Relaxed crystal structures

As2Se5 (Fdd2), relaxed in r2SCAN:
{"group": "Fdd2", "cell": {"a": 12.061, "b": 23.364, "c": 6.617}, "sites": [["As", "16b", 0.1268, 0.1123, 0], ["Se", "8a", 0, 0, 0.2662], ["Se", "16b", 0.0626, 0.1131, 0.6546], ["Se", "16b", 0.0954, 0.2612, 0.3065]]}

CuGa3As2Se2 (P-4m2), relaxed in r2SCANh:
{"group": "P-4m2", "cell": {"a": 3.968, "c": 11.28}, "sites": [["Cu", "1a", 0, 0, 0], ["Ga", "1d", 0, 0, 0.5], ["Ga", "2f", 0.5, 0.5, 0.2489], ["As", "2g", 0, 0.5, 0.3739], ["Se", "2g", 0, 0.5, 0.8786]]}

K4As2Se5 (P21/c), relaxed in r2SCAN:
{"group": "P2_1/c", "cell": {"a": 7.694, "b": 23.02, "c": 9.665, "beta": 122.23}, "sites": [["K", "4e", 0.2326, 0.1555, 0.4898], ["K", "4e", 0.2488, 0.5409, 0.9947], ["K", "4e", 0.2494, 0.5472, 0.4969], ["K", "4e", 0.2537, 0.7454, 0.497], ["As", "4e", 0.1552, 0.1427, 0.8606], ["As", "4e", 0.3554, 0.1477, 0.1726], ["Se", "4e", 0.1934, 0.6433, 0.7302], ["Se", "4e", 0.2371, 0.2293, 0.7795], ["Se", "4e", 0.2411, 0.0621, 0.7596], ["Se", "4e", 0.2643, 0.0591, 0.2397], ["Se", "4e", 0.305, 0.6417, 0.2616]]}

K4As2Se5 (Cm), relaxed in r2SCAN:
{"group": "Cm", "cell": {"a": 9.028, "b": 12.158, "c": 7.434, "beta": 104.88}, "sites": [["K", "2a", 0, 0, 0], ["K", "2a", 0.4949, 0, 0.5052], ["K", "4b", 0.0199, 0.1758, 0.4866], ["As", "4b", 0.3802, 0.1657, 0.9582], ["Se", "2a", 0.2497, 0, 0.7634], ["Se", "4b", 0.2616, 0.1801, 0.2058], ["Se", "4b", 0.2794, 0.313, 0.7548]]}

In3AsSe6 (Pm), relaxed in r2SCAN:
{"group": "Pm", "cell": {"a": 6.96, "b": 4.01, "c": 10.007, "beta": 89.02}, "sites": [["Se", "1a", 0.02, 0, 0], ["Se", "1b", 0.5019, 0.5, -0.0038], ["As", "1a", 0.3317, 0, 0.1289], ["In", "1b", 0.8366, 0.5, 0.1418], ["Se", "1a", 0.6722, 0, 0.2992], ["Se", "1b", 0.17, 0.5, 0.2953], ["In", "1a", 0.6953, 0, 0.5512], ["In", "1b", 0.1923, 0.5, 0.5469], ["Se", "1a", 0.3556, 0, 0.6704], ["Se", "1b", 0.8573, 0.5, 0.6741]]}
